Relaxed point defects in BaTiO3 (P4mm)

Each is one defect in a periodic cell, named by the atoms that it adds and removes. Nearby atoms may have rearranged, and its site needn't be the most stable one. Unless it was free, the lattice is the bulk crystal's, which may come from another functional.

Zn in place of one Ti atom (Ba12O36Ti11Zn), loosely relaxed in r2SCAN:
60
Lattice="-3.9724 -7.9447 -4.1127 3.9724 -7.9447 4.1127 -7.9447 3.9724 4.1127" pbc="T T T"
Ti -6.19 -5.948 -2.073
O -2 -11.915 -1.998
O -3.948 -9.914 -2.004
O -2.012 -7.982 -2.004
O -3.138 -6.989 -2.018
O -7.976 -5.901 -2.002
O -5.942 -7.884 -1.948
Ba -0.063 -7.895 -0.05
O -5.924 -5.918 0.048
Ba -0.062 -3.962 -0.029
Ba -8 -3.925 0.003
Ba -3.941 -3.94 0.018
O -1.967 -9.96 0.123
O -5.959 -9.912 0.077
Ba -4.01 -8.007 0.126
O -9.966 -5.991 0.077
O -5.926 -1.983 0.081
O -1.919 -13.903 0.203
O -1.976 -5.911 0.236
O -1.991 -1.944 0.164
Ti -9.999 -6.059 1.937
Ti -5.975 -1.991 1.934
Zn -9.726 -1.702 1.864
Ti -2.002 -9.912 1.978
Ti -5.985 -5.948 1.952
Ti -2.011 -5.913 2.016
Ti -2.012 -1.939 2.038
O -1.832 -11.993 2.143
O 1.897 -11.76 2.099
Ti -6.033 -9.985 2.061
O -3.906 -9.99 2.085
O -7.965 -9.909 2.066
O 0.005 -9.856 2.098
O -1.997 -7.957 2.129
O 1.979 -7.898 2.094
O -5.99 -7.847 2.059
O -7.992 -5.878 2.062
O -3.998 -5.927 2.125
O -5.945 -3.93 2.087
O -3.945 -1.955 2.115
O -7.826 -1.936 2.079
O -5.928 0.043 2.095
O 0.018 -5.945 2.161
O -1.975 -3.951 2.153
O -5.936 -9.85 3.94
Ba -3.989 -7.926 4.035
Ba -7.966 -7.931 4.055
Ba -0.015 -7.942 4.089
Ba -3.993 -3.941 4.074
Ba -0.039 -3.944 4.108
Ba -3.991 -0.022 4.117
O -2.004 -5.957 4.23
O -6.004 -5.902 4.174
O -5.988 -1.962 4.225
Ti -6.048 -5.93 6.022
Ti -2.111 -5.996 6.075
Ti -6.011 -2.011 6.056
O -3.988 -5.958 6.176
O -2.015 -3.969 6.196
Ba -4.028 -4.008 8.132

Zn in place of one Ti atom (Ba12O36Ti11Zn, charge +2), loosely relaxed in r2SCAN:
60
Lattice="-3.9724 -7.9447 -4.1127 3.9724 -7.9447 4.1127 -7.9447 3.9724 4.1127" pbc="T T T"
O -2.961 -7.101 -2.095
O -1.99 -11.935 -2.001
O -3.942 -9.929 -1.995
Ti -6.208 -5.953 -2.045
O -7.994 -5.924 -1.993
O -5.903 -7.871 -1.94
O -1.947 -8.061 -1.829
Ba -0.037 -7.893 -0.02
O -5.921 -5.921 0.039
Ba -0.069 -3.97 -0.046
Ba -8.026 -3.926 0.008
Ba -3.941 -3.933 0.02
O -1.967 -9.972 0.136
O -5.964 -9.913 0.086
Ba -4 -7.981 0.109
O -9.984 -5.963 0.1
O -5.938 -1.974 0.073
O -1.904 -13.885 0.247
O -1.992 -5.908 0.216
O -1.991 -1.931 0.167
Ti -10.009 -6.103 1.934
Ti -5.982 -1.954 1.933
Zn -9.711 -1.661 1.874
Ti -6.042 -9.958 2.029
Ti -2.002 -9.915 2.001
O -5.995 -7.883 2.042
Ti -5.998 -5.913 1.965
Ti -2.013 -5.925 1.998
Ti -2.017 -1.955 2.022
O -5.985 -11.906 2.077
O 1.902 -11.751 2.112
O -3.937 -9.935 2.09
O 0.001 -9.868 2.101
O -1.983 -7.947 2.129
O 1.959 -7.899 2.081
O -7.966 -5.903 2.061
O -3.992 -5.943 2.118
O 0.015 -5.932 2.146
O -5.936 -3.951 2.065
O -1.979 -3.933 2.14
O -7.828 -1.977 2.076
O -3.947 -1.946 2.107
O -5.954 0.038 2.086
O -1.892 -11.953 2.165
O -5.963 -9.834 3.972
Ba -3.993 -7.909 4.036
Ba -7.97 -7.938 4.062
Ba -0.016 -7.929 4.095
Ba -0.032 -3.955 4.119
Ba -3.997 -3.941 4.059
Ba -4.009 -0.019 4.101
O -6.005 -5.912 4.161
O -2.007 -5.946 4.225
O -5.988 -1.965 4.21
Ti -6.039 -5.921 6.009
Ti -6.002 -2.005 6.033
Ti -2.112 -5.974 6.061
O -3.998 -5.939 6.171
O -4.004 -1.975 6.167
Ba -4.063 -3.996 8.098

Zn in place of one Ti atom (Ba12O36Ti11Zn, charge +1, atomic moments summing to 0.9 μB), loosely relaxed in r2SCAN:
60
Lattice="-3.9724 -7.9447 -4.1127 3.9724 -7.9447 4.1127 -7.9447 3.9724 4.1127" pbc="T T T"
O -2.963 -7.092 -2.098
Ti -6.202 -5.949 -2.071
O -2 -11.935 -2.004
O -3.935 -9.904 -1.999
O -7.988 -5.92 -1.999
O -1.943 -8.022 -1.891
O -5.897 -7.866 -1.949
Ba -0.023 -7.898 -0.01
O -5.924 -5.923 0.046
Ba -0.065 -3.963 -0.032
Ba -7.987 -3.922 -0.005
Ba -3.959 -3.92 0.023
O -5.967 -9.916 0.101
O -1.981 -9.941 0.11
Ba -4.046 -7.994 0.138
O -9.969 -5.956 0.108
O -5.933 -1.966 0.08
O -1.919 -13.891 0.212
O -2.007 -5.922 0.198
O -1.995 -1.938 0.157
Ti -10.005 -6.117 1.944
Ti -5.966 -1.959 1.934
Zn -9.678 -1.656 1.892
Ti -6.041 -9.964 2.035
Ti -2.007 -9.908 1.982
Ti -6.001 -5.916 1.964
Ti -2.02 -5.923 1.988
Ti -2.013 -1.958 2.016
O -1.875 -11.96 2.144
O -5.988 -11.917 2.096
O 1.877 -11.757 2.115
O -3.939 -9.955 2.099
O -0.011 -9.856 2.09
O -5.982 -7.887 2.076
O -2 -7.945 2.12
O 1.96 -7.905 2.08
O -7.975 -5.898 2.069
O -3.993 -5.933 2.117
O 0.012 -5.941 2.136
O -5.94 -3.948 2.082
O -1.973 -3.935 2.135
O -7.812 -1.964 2.087
O -3.936 -1.939 2.112
O -5.943 0.039 2.105
O -5.977 -9.866 4.005
Ba -3.989 -7.913 4.034
Ba -7.968 -7.926 4.061
Ba -0.024 -7.933 4.086
Ba -0.045 -3.952 4.111
Ba -3.987 -3.942 4.059
Ba -3.986 -0.014 4.112
O -2.01 -5.952 4.228
O -6 -5.908 4.171
O -5.979 -1.962 4.216
Ti -6.055 -5.934 6.017
Ti -6.009 -2.015 6.042
Ti -2.116 -5.973 6.062
O -3.999 -5.958 6.175
O -4.001 -1.973 6.18
Ba -4.076 -4.019 8.079

Zn in place of one Ti atom (Ba26O78Ti25Zn, charge -2), loosely relaxed in r2SCAN:
130
Lattice="11.9171 3.9724 0 0 11.9171 -4.1127 3.9724 0 12.338" pbc="T T T"
Ti 5.946 9.939 -2.161
Ti 9.929 9.934 -2.156
Ti 1.973 9.969 -2.171
Ti 9.913 13.91 -2.163
O 1.991 7.914 -2.012
O 5.965 7.936 -2.008
O 3.992 9.91 -2.017
O 7.952 9.918 -2.008
O 11.915 9.919 -2.009
O 1.989 11.816 -2.029
O 5.981 11.9 -2.014
O 9.932 11.904 -2.008
O 7.98 13.893 -2.003
O 11.913 13.881 -2.016
O 1.988 1.984 -0.154
Ba 3.947 3.947 -0.018
Ba 7.943 3.972 -0.03
Ba 3.971 7.945 -0.034
Ba 7.944 7.945 -0.031
Ba 11.946 7.921 -0.019
Ba 3.958 11.939 -0.048
Ba 7.938 11.926 -0.029
Ba 11.923 11.918 -0.036
O 5.983 1.984 0.09
O 1.986 5.977 0.09
O 5.951 5.956 0.099
O 9.908 5.961 0.086
O 1.991 9.929 0.107
O 5.957 9.937 0.101
O 9.934 9.933 0.105
O 9.946 13.912 0.108
Ti 1.999 5.922 1.944
Ti 5.975 5.953 1.947
Ti 9.964 5.957 1.943
Ti 9.938 9.927 1.948
Zn 1.981 1.991 1.969
Ti 5.922 1.988 1.95
Ti 1.988 9.916 1.952
Ti 5.957 9.931 1.951
Ti 9.935 13.903 1.953
O 4.077 1.983 2.091
O 5.975 3.982 2.095
O 9.914 3.966 2.096
O 1.986 4.077 2.091
O 3.98 5.985 2.099
O 7.912 5.972 2.108
O 11.81 5.966 2.088
O 1.987 7.989 2.113
O 5.96 7.961 2.095
O 9.909 7.968 2.098
O 3.979 9.95 2.1
O 7.943 9.95 2.1
O 11.903 9.959 2.098
O 5.959 11.919 2.099
O 9.928 11.933 2.102
O 11.921 13.92 2.1
Ba 3.963 3.952 4.063
Ba 7.937 3.967 4.08
Ba 11.937 3.987 4.056
Ba 3.973 7.946 4.076
Ba 7.942 7.948 4.076
Ba 11.933 7.93 4.057
Ba 3.987 11.931 4.091
Ba 7.93 11.932 4.087
Ba 11.919 11.917 4.077
O 5.969 1.988 4.243
O 5.949 5.957 4.219
O 9.919 5.961 4.224
O 5.959 9.919 4.213
O 9.936 9.93 4.22
O 13.903 9.941 4.228
O 9.952 13.905 4.218
O 13.909 13.907 4.229
O 1.982 1.992 4.28
Ti 5.954 1.987 6.115
Ti 13.901 5.949 6.092
Ti 5.953 5.961 6.066
Ti 9.928 5.955 6.066
Ti 5.954 9.943 6.068
Ti 9.926 9.934 6.063
Ti 13.903 9.923 6.069
Ti 9.922 13.906 6.072
Ti 13.901 13.908 6.072
O 3.974 1.995 6.225
O 7.962 1.997 6.214
O 5.958 3.983 6.211
O 9.932 3.981 6.215
O 13.903 3.981 6.233
O 3.971 5.957 6.215
O 7.943 5.961 6.214
O 11.902 5.966 6.224
O 5.96 7.936 6.206
O 9.932 7.948 6.215
O 13.902 7.958 6.231
O 3.978 9.93 6.218
O 7.952 9.93 6.215
O 11.918 9.931 6.214
O 5.962 11.888 6.177
O 9.936 11.914 6.217
O 13.908 11.918 6.223
O 11.934 13.902 6.212
Ba 3.989 3.965 8.206
Ba 7.929 3.964 8.203
Ba 11.916 3.974 8.196
Ba 3.973 7.948 8.196
Ba 7.941 7.947 8.193
Ba 11.913 7.948 8.197
Ba 7.917 11.946 8.206
Ba 11.915 11.92 8.194
O 5.965 1.987 8.291
O 5.957 5.97 8.32
O 9.925 5.959 8.335
O 13.886 5.964 8.339
O 5.962 9.911 8.305
O 9.932 9.933 8.33
O 13.903 9.932 8.336
O 13.91 13.906 8.326
Ti 5.956 5.978 10.177
Ti 9.924 5.959 10.182
Ti 13.904 5.963 10.191
O 3.947 1.985 10.289
Ti 5.955 2.002 10.277
O 7.98 1.983 10.291
O 5.962 3.988 10.292
O 9.936 3.968 10.334
O 13.907 3.972 10.337
O 7.95 5.949 10.33
O 11.907 5.953 10.325
O 13.903 7.941 10.337
Ba 3.999 0.028 12.32
